Relaxed point defects in LiTaZr2N4 (P4/mmm)

Each is one defect in a periodic cell, named by the atoms that it adds and removes. Nearby atoms may have rearranged, and its site needn't be the most stable one. Unless it was free, the lattice is the bulk crystal's, which may come from another functional.

One interstitial H atom (HLi4N16Ta4Zr8), relaxed in r2SCAN with the lattice free:
33
Lattice="-4.4498 -4.451 -4.4524 -4.4498 -4.4486 4.4501 -4.4498 4.4486 -4.4501" pbc="T T T"
Zr -8.897 -2.167 -6.731
N -8.897 -0.019 -6.693
Zr -6.662 -0.019 -6.652
Ta -11.084 -2.281 -4.467
N -8.897 -2.288 -4.472
Ta -6.71 -2.281 -4.467
Li -8.897 -0.018 -4.467
N -6.69 -0.018 -4.458
Li -8.897 -4.457 -4.109
Zr -4.447 -2.322 -2.283
Zr -6.75 -0.017 -2.281
N -4.447 -0.017 -2.35
Zr -8.897 -6.681 -2.203
N -8.897 -4.467 -2.177
Zr -6.683 -4.467 -2.202
Zr -8.897 -2.252 -2.2
N -11.123 -2.242 -2.241
N -6.672 -2.242 -2.241
N -8.897 -0.017 -2.242
N -6.672 2.207 -2.239
H -4.447 -0.051 -1.338
N -8.897 -6.709 -0.01
Li -8.897 -4.468 -0.041
N -6.655 -4.466 -0.008
N -8.897 -2.224 -0.006
Ta -6.634 -2.203 -0.015
N -4.447 -2.195 -0.023
Ta -2.261 -2.203 -0.015
Li -8.897 -0.017 -0.015
N -6.626 -0.016 -0.021
N -2.269 -0.016 -0.021
Zr -6.595 -4.466 2.169
N -6.673 -2.241 2.211
